Relaxed surfaces of La2IrB10 (Pbam)

Miller indices refer to the conventional cell with roughly a = 5.8 Å, b = 11.5 Å, c = 4.3 Å. A slab's termination, or an adsorbate's site, needn't be the most stable one. Unless it was free, the lattice is the bulk crystal's, which may come from another functional.

A (041) slab (60 B, 6 Ir and 12 La atoms), relaxed in RPBE:
78
Lattice="5.8158 0 0 0 20.6763 0 0 0 21.5458" pbc="T T F"
B 1.679 8.36 8.025
B 0.891 9.812 8.027
B 2.524 9.767 8.016
B 1.228 18.698 8.025
B 0.384 20.105 8.016
B 2.017 20.151 8.027
B 4.21 3.283 8.091
B 5.093 4.664 8.057
B 4.514 13.621 8.091
B 3.63 15.002 8.057
La 1.212 2.32 8.313
La 1.696 12.658 8.313
Ir 2.988 5 8.43
Ir 5.735 15.338 8.43
La 4.624 7.69 8.511
La 4.099 18.028 8.511
B 0.713 5.302 8.716
B 1.689 6.837 8.735
B 2.195 15.64 8.716
B 1.219 17.175 8.735
B 4.976 0.214 8.846
B 3.747 10.553 8.846
B 3.228 0.244 8.887
B 4.158 1.789 8.895
B 5.496 10.582 8.887
B 4.566 12.127 8.895
B 1.637 4.724 10.184
B 0.802 6.315 10.219
B 2.583 6.299 10.225
B 1.27 15.063 10.184
B 0.325 16.637 10.225
B 2.105 16.653 10.219
B 5.121 1.209 10.346
B 3.603 11.547 10.346
B 4.557 9.998 10.352
B 4.166 20.336 10.352
La 1.699 9.156 10.749
La 1.209 19.495 10.749
Ir 2.908 1.486 10.773
La 4.607 4.154 10.797
Ir 0 11.824 10.773
La 4.117 14.493 10.797
B 0.695 1.763 11.2
B 1.649 3.313 11.194
B 2.213 12.102 11.2
B 1.259 13.651 11.194
B 3.71 6.996 11.327
B 5.491 7.012 11.32
B 5.013 17.334 11.327
B 3.233 17.35 11.32
B 4.545 8.586 11.362
B 4.178 18.925 11.362
B 1.658 1.184 12.65
B 2.588 2.729 12.659
B 0.84 2.758 12.7
B 1.25 11.522 12.65
B 0.32 13.067 12.659
B 2.068 13.096 12.7
B 4.597 6.474 12.811
B 3.621 8.009 12.829
B 4.127 16.812 12.811
B 5.103 18.347 12.829
La 1.717 5.621 13.035
La 1.191 15.959 13.035
Ir 0.081 8.31 13.116
Ir 2.827 18.649 13.116
La 4.604 0.653 13.232
La 4.12 10.991 13.232
B 3.799 3.498 13.519
B 5.432 3.543 13.53
B 4.587 4.951 13.521
B 2.185 8.647 13.489
B 1.302 10.028 13.455
B 4.925 13.837 13.519
B 3.292 13.882 13.53
B 4.136 15.289 13.521
B 0.723 18.985 13.489
B 1.606 20.366 13.455

A (041) slab with O added as an adsorbate (60 B, 6 Ir, 12 La and 1 O atoms), relaxed in RPBE with the first 40 atoms held:
79
Lattice="5.8158 0 0 0 20.6763 0 0 0 21.5458" pbc="T T F"
B 4.21 3.283 6.841
B 5.093 4.664 6.807
B 1.679 8.36 6.775
B 0.891 9.812 6.777
B 2.524 9.767 6.766
B 4.514 13.621 6.841
B 3.63 15.002 6.807
B 1.228 18.698 6.775
B 0.384 20.105 6.766
B 2.017 20.151 6.777
La 1.212 2.32 7.063
La 1.696 12.658 7.063
Ir 2.988 5 7.18
Ir 5.735 15.338 7.18
La 4.624 7.69 7.261
La 4.099 18.028 7.261
B 0.713 5.302 7.466
B 1.689 6.837 7.485
B 2.195 15.64 7.466
B 1.219 17.175 7.485
B 3.228 0.244 7.637
B 4.976 0.214 7.596
B 4.158 1.789 7.645
B 3.747 10.553 7.596
B 5.496 10.582 7.637
B 4.566 12.127 7.645
B 1.637 4.724 8.934
B 1.27 15.063 8.934
B 0.802 6.315 8.969
B 2.583 6.299 8.975
B 0.325 16.637 8.975
B 2.105 16.653 8.969
B 5.121 1.209 9.096
B 4.557 9.998 9.102
B 3.603 11.547 9.096
B 4.166 20.336 9.102
Ir 2.908 1.486 9.523
La 1.699 9.156 9.499
Ir 0 11.824 9.523
La 1.209 19.495 9.499
La 4.606 4.145 9.54
La 4.108 14.499 9.547
B 1.649 3.308 9.94
B 1.249 13.654 9.942
B 0.695 1.761 9.951
B 2.207 12.092 9.954
B 3.723 6.998 10.075
B 5.499 6.996 10.071
B 4.54 8.598 10.112
B 5.013 17.335 10.075
B 3.233 17.353 10.071
B 4.179 18.926 10.112
B 1.66 1.182 11.4
B 2.591 2.723 11.408
B 0.842 2.755 11.45
B 1.244 11.529 11.388
B 0.323 13.059 11.421
B 2.066 13.112 11.439
B 4.619 6.495 11.574
B 3.638 8.008 11.559
B 4.127 16.812 11.557
B 5.105 18.348 11.576
La 1.714 5.561 11.77
La 1.183 15.97 11.781
Ir 0.09 8.321 11.875
Ir 2.828 18.648 11.868
La 4.604 0.647 11.98
La 4.099 11.059 12.015
B 0.725 18.984 12.24
B 1.609 20.364 12.205
B 3.801 3.51 12.255
B 5.438 3.551 12.272
B 4.593 4.956 12.272
B 4.928 13.839 12.279
B 3.297 13.883 12.266
B 4.15 15.29 12.265
B 2.206 8.561 12.369
B 1.189 10.095 12.352
O 2.291 9.724 13.274

A (041) slab with O added as an adsorbate (60 B, 6 Ir, 12 La and 1 O atoms), relaxed in RPBE with the first 40 atoms held:
79
Lattice="5.8158 0 0 0 20.6763 0 0 0 21.5458" pbc="T T F"
B 4.21 3.283 6.841
B 5.093 4.664 6.807
B 1.679 8.36 6.775
B 0.891 9.812 6.777
B 2.524 9.767 6.766
B 4.514 13.621 6.841
B 3.63 15.002 6.807
B 1.228 18.698 6.775
B 0.384 20.105 6.766
B 2.017 20.151 6.777
La 1.212 2.32 7.063
La 1.696 12.658 7.063
Ir 2.988 5 7.18
Ir 5.735 15.338 7.18
La 4.624 7.69 7.261
La 4.099 18.028 7.261
B 0.713 5.302 7.466
B 1.689 6.837 7.485
B 2.195 15.64 7.466
B 1.219 17.175 7.485
B 3.228 0.244 7.637
B 4.976 0.214 7.596
B 4.158 1.789 7.645
B 3.747 10.553 7.596
B 5.496 10.582 7.637
B 4.566 12.127 7.645
B 1.637 4.724 8.934
B 1.27 15.063 8.934
B 0.802 6.315 8.969
B 2.583 6.299 8.975
B 0.325 16.637 8.975
B 2.105 16.653 8.969
B 5.121 1.209 9.096
B 4.557 9.998 9.102
B 3.603 11.547 9.096
B 4.166 20.336 9.102
Ir 2.908 1.486 9.523
La 1.699 9.156 9.499
Ir 0 11.824 9.523
La 1.209 19.495 9.499
La 4.614 4.151 9.545
La 4.12 14.492 9.551
B 0.689 1.76 9.945
B 1.651 3.307 9.944
B 2.216 12.097 9.948
B 1.261 13.644 9.942
B 3.71 6.992 10.076
B 5.491 7.011 10.071
B 4.543 8.584 10.113
B 5.01 17.343 10.072
B 3.231 17.371 10.063
B 4.151 18.937 10.089
B 1.637 1.142 11.375
B 0.834 2.743 11.443
B 2.576 2.701 11.417
B 1.258 11.506 11.392
B 0.334 13.05 11.419
B 2.075 13.085 11.447
B 4.144 16.789 11.544
B 5.055 18.376 11.542
B 4.594 6.456 11.554
B 3.626 7.995 11.586
La 1.719 5.614 11.783
Ir 0.084 8.297 11.866
La 1.206 15.937 11.872
Ir 2.898 18.613 11.917
La 4.601 0.679 11.987
La 4.123 10.986 11.983
B 2.189 8.631 12.246
B 1.311 10.012 12.198
B 4.156 15.268 12.245
B 1.6 20.352 12.208
B 3.792 3.472 12.274
B 5.42 3.518 12.275
B 4.576 4.93 12.257
B 4.933 13.811 12.275
B 3.308 13.856 12.277
B 0.656 18.939 12.471
O 1.323 17.949 13.248

A (041) slab with CO added as an adsorbate (60 B, 1 C, 6 Ir, 12 La and 1 O atoms), relaxed in RPBE with the first 40 atoms held:
80
Lattice="5.8158 0 0 0 20.6763 0 0 0 21.5458" pbc="T T F"
B 4.21 3.283 6.841
B 5.093 4.664 6.807
B 1.679 8.36 6.775
B 0.891 9.812 6.777
B 2.524 9.767 6.766
B 4.514 13.621 6.841
B 3.63 15.002 6.807
B 1.228 18.698 6.775
B 0.384 20.105 6.766
B 2.017 20.151 6.777
La 1.212 2.32 7.063
La 1.696 12.658 7.063
Ir 2.988 5 7.18
Ir 5.735 15.338 7.18
La 4.624 7.69 7.261
La 4.099 18.028 7.261
B 0.713 5.302 7.466
B 1.689 6.837 7.485
B 2.195 15.64 7.466
B 1.219 17.175 7.485
B 3.228 0.244 7.637
B 4.976 0.214 7.596
B 4.158 1.789 7.645
B 3.747 10.553 7.596
B 5.496 10.582 7.637
B 4.566 12.127 7.645
B 1.637 4.724 8.934
B 1.27 15.063 8.934
B 0.802 6.315 8.969
B 2.583 6.299 8.975
B 0.325 16.637 8.975
B 2.105 16.653 8.969
B 5.121 1.209 9.096
B 4.557 9.998 9.102
B 3.603 11.547 9.096
B 4.166 20.336 9.102
Ir 2.908 1.486 9.523
La 1.699 9.156 9.499
Ir 0 11.824 9.523
La 1.209 19.495 9.499
La 4.613 4.142 9.541
La 4.111 14.493 9.548
B 0.694 1.76 9.945
B 1.646 3.307 9.941
B 2.208 12.105 9.945
B 1.25 13.657 9.941
B 3.724 7.004 10.078
B 5.519 7.044 10.095
B 4.592 8.596 10.128
B 5.013 17.333 10.077
B 3.232 17.353 10.069
B 4.179 18.925 10.111
B 1.649 1.173 11.393
B 0.832 2.75 11.445
B 2.577 2.712 11.414
B 1.241 11.529 11.392
B 0.317 13.08 11.402
B 2.063 13.103 11.444
B 4.59 6.452 11.548
B 3.589 8.024 11.538
B 4.124 16.81 11.558
B 5.097 18.341 11.584
La 1.723 5.572 11.767
La 1.183 15.954 11.787
Ir 2.821 18.643 11.864
La 4.601 0.647 11.984
La 4.077 11.014 11.991
Ir 5.802 8.249 12.077
B 2.223 8.72 12.202
B 1.348 10.065 12.191
B 0.715 18.982 12.247
B 1.592 20.359 12.202
B 3.788 3.479 12.27
B 5.419 3.526 12.269
B 4.561 4.929 12.252
B 4.922 13.84 12.268
B 3.291 13.879 12.275
B 4.131 15.29 12.267
C 0.062 8.161 13.953
O 0.076 8.104 15.122

A (041) slab with CO added as an adsorbate (60 B, 1 C, 6 Ir, 12 La and 1 O atoms), relaxed in RPBE with the first 40 atoms held:
80
Lattice="5.8158 0 0 0 20.6763 0 0 0 21.5458" pbc="T T F"
B 4.21 3.283 6.841
B 5.093 4.664 6.807
B 1.679 8.36 6.775
B 0.891 9.812 6.777
B 2.524 9.767 6.766
B 4.514 13.621 6.841
B 3.63 15.002 6.807
B 1.228 18.698 6.775
B 0.384 20.105 6.766
B 2.017 20.151 6.777
La 1.212 2.32 7.063
La 1.696 12.658 7.063
Ir 2.988 5 7.18
Ir 5.735 15.338 7.18
La 4.624 7.69 7.261
La 4.099 18.028 7.261
B 0.713 5.302 7.466
B 1.689 6.837 7.485
B 2.195 15.64 7.466
B 1.219 17.175 7.485
B 3.228 0.244 7.637
B 4.976 0.214 7.596
B 4.158 1.789 7.645
B 3.747 10.553 7.596
B 5.496 10.582 7.637
B 4.566 12.127 7.645
B 1.637 4.724 8.934
B 1.27 15.063 8.934
B 0.802 6.315 8.969
B 2.583 6.299 8.975
B 0.325 16.637 8.975
B 2.105 16.653 8.969
B 5.121 1.209 9.096
B 4.557 9.998 9.102
B 3.603 11.547 9.096
B 4.166 20.336 9.102
Ir 2.908 1.486 9.523
La 1.699 9.156 9.499
Ir 0 11.824 9.523
La 1.209 19.495 9.499
La 4.613 4.163 9.545
La 4.116 14.489 9.542
B 1.651 3.311 9.942
B 2.216 12.111 9.937
B 1.257 13.651 9.936
B 0.696 1.763 9.952
B 5.482 7.016 10.035
B 3.717 6.985 10.064
B 4.574 8.583 10.107
B 5.014 17.337 10.076
B 3.235 17.354 10.068
B 4.181 18.928 10.11
B 1.662 1.185 11.4
B 2.592 2.727 11.409
B 1.284 11.535 11.372
B 0.325 13.064 11.409
B 2.063 13.117 11.442
B 0.845 2.759 11.453
B 3.578 7.986 11.529
B 4.594 6.492 11.565
B 4.129 16.826 11.563
B 5.106 18.353 11.577
La 1.714 5.608 11.783
La 1.193 15.962 11.79
Ir 0.016 8.29 11.935
Ir 2.827 18.653 11.862
La 4.606 0.662 11.989
La 4.065 11.063 12.056
B 2.15 8.6 12.171
B 0.722 18.995 12.239
B 1.606 20.371 12.207
B 3.805 3.5 12.26
B 5.436 3.544 12.278
B 4.597 4.953 12.252
B 3.294 13.902 12.261
B 4.926 13.852 12.252
B 4.142 15.302 12.265
B 1.389 10.095 12.366
C 0.286 9.771 13.382
O 5.323 10.229 14.234

A (201) slab (60 B, 6 Ir and 12 La atoms), relaxed in RPBE:
78
Lattice="10.3457 0 0 0 11.6049 0 0 0 21.7893" pbc="T T F"
B 8.307 1.375 8.043
B 9.686 2.263 7.973
B 4.513 3.54 7.973
B 3.134 4.427 8.043
B 9.771 0.623 8.107
B 4.599 5.179 8.107
La 2.256 1.593 8.34
La 7.429 4.21 8.34
B 8.524 7.197 8.301
B 9.948 8.001 8.326
B 4.775 9.406 8.326
B 3.351 10.21 8.301
Ir 10.188 5.885 8.575
Ir 5.016 11.522 8.575
B 5.209 2.182 8.68
B 0.036 3.62 8.68
La 2.617 7.335 8.712
La 7.79 10.073 8.712
B 6.788 1.331 8.773
B 1.615 4.472 8.773
B 5.432 6.317 9.028
B 0.259 11.09 9.028
B 7.027 7.157 9.088
B 5.504 8.089 9.107
B 0.332 9.319 9.107
B 1.854 10.25 9.088
B 4.673 1.393 10.228
B 6.212 2.289 10.202
B 1.039 3.514 10.202
B 9.846 4.409 10.228
B 6.306 0.506 10.305
B 1.133 5.297 10.305
B 4.907 7.171 10.553
B 6.496 8.044 10.613
B 1.324 9.363 10.613
B 10.08 10.237 10.553
La 9.115 1.569 10.753
La 3.942 4.233 10.753
Ir 1.5 0 10.895
Ir 6.673 5.802 10.895
La 9.404 7.372 11.036
La 4.231 10.035 11.036
B 3.266 1.368 11.236
B 1.677 2.242 11.176
B 6.85 3.56 11.176
B 8.439 4.434 11.236
B 1.867 6.308 11.484
B 7.04 11.099 11.484
B 3.501 7.196 11.561
B 1.961 8.091 11.587
B 7.134 9.316 11.587
B 8.673 10.212 11.561
B 1.147 1.355 12.701
B 2.669 2.286 12.683
B 7.842 3.516 12.683
B 6.319 4.448 12.701
B 2.742 0.515 12.762
B 7.915 5.288 12.762
B 1.386 7.133 13.017
B 6.558 10.274 13.017
La 5.557 1.532 13.077
La 0.384 4.27 13.077
B 2.965 7.985 13.109
B 8.138 9.422 13.109
Ir 8.331 0.083 13.214
Ir 3.158 5.72 13.214
La 5.917 7.395 13.449
La 0.744 10.012 13.449
B 9.995 1.395 13.488
B 8.571 2.199 13.463
B 3.398 3.603 13.463
B 4.823 4.408 13.488
B 8.748 6.426 13.682
B 10.212 7.178 13.746
B 5.04 10.23 13.746
B 3.575 10.982 13.682
B 8.833 8.065 13.817
B 3.66 9.342 13.817

A (201) slab with O added as an adsorbate (60 B, 6 Ir, 12 La and 1 O atoms), relaxed in RPBE with the first 40 atoms held:
79
Lattice="10.3457 0 0 0 11.6049 0 0 0 21.7893" pbc="T T F"
B 9.686 2.263 6.723
B 4.513 3.54 6.723
B 8.307 1.375 6.793
B 3.134 4.427 6.793
B 9.771 0.623 6.857
B 4.599 5.179 6.857
La 2.256 1.593 7.09
La 7.429 4.21 7.09
B 8.524 7.197 7.051
B 9.948 8.001 7.076
B 4.775 9.406 7.076
B 3.351 10.21 7.051
Ir 10.188 5.885 7.325
Ir 5.016 11.522 7.325
B 5.209 2.182 7.43
B 0.036 3.62 7.43
B 6.788 1.331 7.523
B 1.615 4.472 7.523
La 2.617 7.335 7.462
La 7.79 10.073 7.462
B 5.432 6.317 7.778
B 7.027 7.157 7.838
B 1.854 10.25 7.838
B 0.259 11.09 7.778
B 5.504 8.089 7.857
B 0.332 9.319 7.857
B 4.673 1.393 8.978
B 6.212 2.289 8.952
B 1.039 3.514 8.952
B 9.846 4.409 8.978
B 6.306 0.506 9.055
B 1.133 5.297 9.055
B 4.907 7.171 9.303
B 10.08 10.237 9.303
B 6.496 8.044 9.363
B 1.324 9.363 9.363
La 9.115 1.569 9.503
La 3.942 4.233 9.503
Ir 1.5 0 9.645
Ir 6.673 5.802 9.645
La 9.407 7.376 9.78
La 4.231 10.036 9.78
B 1.678 2.242 9.922
B 6.835 3.562 9.927
B 3.27 1.378 9.988
B 8.431 4.436 9.983
B 1.858 6.297 10.239
B 7.043 11.1 10.232
B 3.51 7.193 10.309
B 1.963 8.078 10.338
B 7.139 9.319 10.334
B 8.676 10.212 10.309
B 2.659 2.284 11.41
B 7.838 3.519 11.427
B 6.314 4.457 11.426
B 2.733 0.509 11.505
B 1.148 1.361 11.454
B 7.895 5.286 11.519
La 0.327 4.286 11.819
B 1.392 7.11 11.769
B 6.558 10.28 11.758
La 5.587 1.488 11.868
B 2.971 7.963 11.858
B 8.141 9.431 11.859
Ir 8.345 0.081 11.961
Ir 3.163 5.709 11.993
B 9.991 1.399 12.235
B 8.565 2.204 12.207
La 5.94 7.441 12.196
La 0.756 9.991 12.201
B 3.291 3.59 12.351
B 4.887 4.501 12.388
B 8.736 6.43 12.429
B 3.566 10.97 12.419
B 10.206 7.171 12.491
B 5.035 10.22 12.483
B 8.837 8.069 12.56
B 3.662 9.332 12.562
O 4.469 3.342 13.218

A (201) slab with CO added as an adsorbate (60 B, 1 C, 6 Ir, 12 La and 1 O atoms), relaxed in RPBE with the first 40 atoms held:
80
Lattice="10.3457 0 0 0 11.6049 0 0 0 21.7893" pbc="T T F"
B 9.686 2.263 6.723
B 4.513 3.54 6.723
B 8.307 1.375 6.793
B 3.134 4.427 6.793
B 9.771 0.623 6.857
B 4.599 5.179 6.857
La 2.256 1.593 7.09
La 7.429 4.21 7.09
B 8.524 7.197 7.051
B 9.948 8.001 7.076
B 4.775 9.406 7.076
B 3.351 10.21 7.051
Ir 10.188 5.885 7.325
Ir 5.016 11.522 7.325
B 5.209 2.182 7.43
B 0.036 3.62 7.43
B 6.788 1.331 7.523
B 1.615 4.472 7.523
La 2.617 7.335 7.462
La 7.79 10.073 7.462
B 5.432 6.317 7.778
B 7.027 7.157 7.838
B 1.854 10.25 7.838
B 0.259 11.09 7.778
B 5.504 8.089 7.857
B 0.332 9.319 7.857
B 4.673 1.393 8.978
B 6.212 2.289 8.952
B 1.039 3.514 8.952
B 9.846 4.409 8.978
B 6.306 0.506 9.055
B 1.133 5.297 9.055
B 4.907 7.171 9.303
B 10.08 10.237 9.303
B 6.496 8.044 9.363
B 1.324 9.363 9.363
La 9.115 1.569 9.503
La 3.942 4.233 9.503
Ir 1.5 0 9.645
Ir 6.673 5.802 9.645
La 9.399 7.377 9.781
La 4.236 10.038 9.785
B 1.674 2.241 9.917
B 6.849 3.561 9.923
B 3.266 1.371 9.979
B 8.438 4.439 9.981
B 7.042 11.104 10.229
B 1.911 6.275 10.262
B 3.506 7.147 10.329
B 1.969 8.077 10.346
B 7.134 9.32 10.338
B 8.672 10.215 10.309
B 1.149 1.36 11.449
B 2.669 2.301 11.409
B 7.838 3.523 11.429
B 6.317 4.453 11.441
B 2.737 0.53 11.513
B 7.915 5.295 11.501
La 5.547 1.553 11.841
La 0.341 4.264 11.814
B 1.36 7.147 11.751
B 2.97 8.02 11.841
B 6.554 10.288 11.76
B 8.129 9.441 11.865
Ir 8.334 0.09 11.956
B 9.996 1.413 12.234
B 8.578 2.214 12.21
B 3.457 3.557 12.176
B 4.846 4.352 12.218
Ir 3.114 5.813 12.198
La 5.943 7.428 12.2
La 0.74 10.036 12.2
B 8.73 6.447 12.418
B 3.578 11.008 12.434
B 10.195 7.208 12.476
B 3.653 9.372 12.547
B 5.038 10.256 12.49
B 8.816 8.08 12.572
C 3.127 5.674 14.071
O 3.117 5.621 15.24

A (201) slab with CO added as an adsorbate (60 B, 1 C, 6 Ir, 12 La and 1 O atoms), relaxed in RPBE with the first 40 atoms held:
80
Lattice="10.3457 0 0 0 11.6049 0 0 0 21.7893" pbc="T T F"
B 9.686 2.263 6.723
B 4.513 3.54 6.723
B 8.307 1.375 6.793
B 3.134 4.427 6.793
B 9.771 0.623 6.857
B 4.599 5.179 6.857
La 2.256 1.593 7.09
La 7.429 4.21 7.09
B 8.524 7.197 7.051
B 9.948 8.001 7.076
B 4.775 9.406 7.076
B 3.351 10.21 7.051
Ir 10.188 5.885 7.325
Ir 5.016 11.522 7.325
B 5.209 2.182 7.43
B 0.036 3.62 7.43
B 6.788 1.331 7.523
B 1.615 4.472 7.523
La 2.617 7.335 7.462
La 7.79 10.073 7.462
B 5.432 6.317 7.778
B 7.027 7.157 7.838
B 1.854 10.25 7.838
B 0.259 11.09 7.778
B 5.504 8.089 7.857
B 0.332 9.319 7.857
B 4.673 1.393 8.978
B 6.212 2.289 8.952
B 1.039 3.514 8.952
B 9.846 4.409 8.978
B 6.306 0.506 9.055
B 1.133 5.297 9.055
B 4.907 7.171 9.303
B 10.08 10.237 9.303
B 6.496 8.044 9.363
B 1.324 9.363 9.363
La 9.115 1.569 9.503
La 3.942 4.233 9.503
Ir 1.5 0 9.645
Ir 6.673 5.802 9.645
La 9.407 7.379 9.786
La 4.226 10.03 9.783
B 1.677 2.244 9.922
B 6.848 3.553 9.919
B 3.272 1.371 9.984
B 8.431 4.434 9.987
B 1.871 6.307 10.232
B 7.042 11.099 10.234
B 3.502 7.183 10.305
B 1.962 8.09 10.331
B 7.136 9.319 10.336
B 8.676 10.213 10.312
B 1.147 1.359 11.447
B 2.671 2.265 11.405
B 7.828 3.512 11.431
B 6.291 4.427 11.416
B 2.732 0.507 11.505
B 7.883 5.281 11.52
B 1.35 7.143 11.735
La 5.6 1.492 11.806
La 0.36 4.289 11.804
B 6.554 10.282 11.76
B 2.941 7.979 11.868
B 8.137 9.43 11.859
Ir 8.34 0.082 11.966
Ir 3.189 5.793 12.008
B 9.99 1.397 12.236
B 8.561 2.2 12.215
B 4.797 4.52 12.192
La 5.948 7.435 12.205
La 0.745 10.003 12.202
B 3.349 3.521 12.426
B 8.711 6.429 12.435
B 3.566 10.974 12.42
B 10.185 7.168 12.463
B 5.032 10.22 12.485
B 8.808 8.061 12.565
B 3.657 9.334 12.566
C 3.063 3.397 13.866
O 2.859 3.302 15.019
